Relaxed structures: W2GaSi3

One point defect at a time was put into W2GaSi3: Ga vacancy; W vacancy (next to 1 Ga and 9 Si). The perfect cell has 24 atoms. Its lattice was held, and the atoms relaxed.

W2GaSi3 (P4mm), relaxed in PBEsol (VASP):
{"group": "P4mm", "cell": {"a": 3.208, "c": 8.045}, "sites": [["Ga", "1a", 0, 0, 0.3366], ["Si", "1a", 0, 0, 0.6709], ["Si", "1b", 0.5, 0.5, 0.1677], ["Si", "1b", 0.5, 0.5, 0.8385], ["W", "1a", 0, 0, 0], ["W", "1b", 0.5, 0.5, 0.5172]]}

A neutral Ga vacancy in W2GaSi3 (P4mm), 24-atom cell, relaxed in r2SCAN (VASP):
{"group": "I4mm", "cell": {"a": 6.437, "c": 16.071}, "sites": [["Ga", "2a", 0, 0, 0.8324], ["Ga", "4b", 0, 0.5, 0.3303], ["Si", "2a", 0, 0, 0.171], ["Si", "2a", 0, 0, 0.6634], ["Si", "4b", 0, 0.5, 0.1649], ["Si", "8c", 0.2469, 0.2469, 0.0808], ["Si", "8c", 0.2475, 0.2475, 0.4142], ["W", "2a", 0, 0, 0.5026], ["W", "2a", 0, 0, 0.999], ["W", "4b", 0, 0.5, 0.0007], ["W", "8c", 0.248, 0.248, 0.7415]]}

A neutral Ga vacancy in W2GaSi3 (P4mm), 24-atom cell, relaxed in PBEsol (VASP):
{"group": "I4mm", "cell": {"a": 6.415, "c": 16.089}, "sites": [["Ga", "2a", 0, 0, 0.8328], ["Ga", "4b", 0, 0.5, 0.3305], ["Si", "2a", 0, 0, 0.1706], ["Si", "2a", 0, 0, 0.664], ["Si", "4b", 0, 0.5, 0.1649], ["Si", "8c", 0.245, 0.245, 0.4135], ["Si", "8c", 0.2469, 0.2469, 0.0809], ["W", "2a", 0, 0, 0.5028], ["W", "2a", 0, 0, 0.999], ["W", "4b", 0, 0.5, 0.0007], ["W", "8c", 0.2484, 0.2484, 0.7419]]}

A neutral W vacancy (next to 1 Ga and 9 Si) in W2GaSi3 (P4mm), 24-atom cell, relaxed in r2SCAN (VASP):
{"group": "I4mm", "cell": {"a": 6.437, "c": 16.071}, "sites": [["Ga", "2a", 0, 0, 0.3325], ["Ga", "2a", 0, 0, 0.8277], ["Ga", "4b", 0, 0.5, 0.3322], ["Si", "2a", 0, 0, 0.1694], ["Si", "2a", 0, 0, 0.662], ["Si", "4b", 0, 0.5, 0.1642], ["Si", "8c", 0.2448, 0.2448, 0.079], ["Si", "8c", 0.2477, 0.2477, 0.4183], ["W", "2a", 0, 0, 0.5002], ["W", "4b", 0, 0.5, 0.0002], ["W", "8c", 0.2497, 0.2497, 0.741]]}

A neutral W vacancy (next to 1 Ga and 9 Si) in W2GaSi3 (P4mm), 24-atom cell, relaxed in PBEsol (VASP):
{"group": "I4mm", "cell": {"a": 6.415, "c": 16.089}, "sites": [["Ga", "2a", 0, 0, 0.3328], ["Ga", "2a", 0, 0, 0.8287], ["Ga", "4b", 0, 0.5, 0.3322], ["Si", "2a", 0, 0, 0.1692], ["Si", "2a", 0, 0, 0.6619], ["Si", "4b", 0, 0.5, 0.164], ["Si", "8c", 0.2438, 0.2438, 0.0788], ["Si", "8c", 0.2495, 0.2495, 0.4181], ["W", "2a", 0, 0, 0.5002], ["W", "4b", 0, 0.5, 0.0002], ["W", "8c", 0.2497, 0.2497, 0.7412]]}
